Relaxed surfaces of CaPbS2 (I41/amd)

Miller indices refer to the conventional cell with roughly a = 5.8 Å, c = 11.7 Å. A slab's termination, or an adsorbate's site, needn't be the most stable one. Unless it was free, the lattice is the bulk crystal's, which may come from another functional.

A (100) slab (8 Ca, 8 Pb and 16 S atoms), relaxed in r2SCAN+rVV10:
32
Lattice="5.822 0 0 0 11.6462 0 0 0 23.7531" pbc="T T F"
Pb 0 5.859 7.489
Pb 2.911 8.699 7.489
S 2.911 0.105 7.594
S 0 2.806 7.594
S 2.911 5.7 7.569
S 0 8.858 7.569
Ca 0 -0.001 7.718
Ca 2.911 2.912 7.718
S 0 5.909 10.224
S 2.911 8.649 10.224
Pb 0 2.937 10.379
Ca 2.911 5.832 10.353
Ca 0 8.726 10.353
Pb 2.911 11.621 10.379
S 2.911 2.987 10.495
S 0 11.571 10.495
S 2.911 5.748 13.258
S 0 8.81 13.258
Ca 0 0.009 13.4
Ca 2.911 2.902 13.4
Pb 0 5.798 13.374
Pb 2.911 8.76 13.374
S 2.911 0.086 13.529
S 0 2.826 13.529
Ca 2.911 5.823 16.035
Ca 0 8.735 16.035
S 2.911 3.035 16.184
S 0 5.928 16.159
S 2.911 8.629 16.159
S 0 11.523 16.184
Pb 2.911 0.035 16.264
Pb 0 2.876 16.264

A (001) slab (6 Ca, 6 Pb and 12 S atoms), relaxed in r2SCAN+rVV10:
24
Lattice="5.822 0 0 0 5.822 0 0 0 29.7533" pbc="T T F"
S 0 2.911 7.563
Pb 0 0 7.676
S 2.911 0 7.679
Ca 2.911 2.911 7.692
Pb 0 2.911 10.443
S 2.911 2.911 10.437
S 0 0 10.523
Ca 2.911 0 10.472
S 2.911 0 13.306
Ca 0 0 13.411
Pb 2.911 2.911 13.439
S 0 2.911 13.534
S 0 0 16.219
Pb 2.911 0 16.314
Ca 0 2.911 16.342
S 2.911 2.911 16.448
S 0 2.911 19.23
Pb 0 0 19.31
S 2.911 0 19.316
Ca 2.911 2.911 19.281
Ca 2.911 0 22.061
Pb 0 2.911 22.077
S 2.911 2.911 22.074
S 0 0 22.19

A (101) slab (6 Ca, 6 Pb and 12 S atoms), relaxed in r2SCAN+rVV10:
24
Lattice="5.822 0 0 -2.911 6.5102 0 0 0 29.3409" pbc="T T F"
Pb 0 1.498 7.577
S 2.911 1.472 7.654
S 0 3.912 8.877
Ca 2.911 3.791 8.972
S 2.911 6.479 9.887
Ca 2.911 0.013 9.976
Pb 0 2.605 11.41
S 2.911 2.503 11.454
Pb 2.911 5.226 12.719
S 0 5.285 12.725
Ca 2.911 1.284 14.048
S 0 1.338 14.145
S 2.911 3.874 15.195
Ca 0 3.927 15.293
S 0 6.437 16.616
Pb 2.911 6.496 16.622
Pb 2.911 2.606 17.931
S 0 2.708 17.887
Ca 0 5.198 19.365
S 2.911 5.242 19.454
Ca 0 1.421 20.369
S 2.911 1.299 20.463
S 0 3.739 21.687
Pb 2.911 3.713 21.764
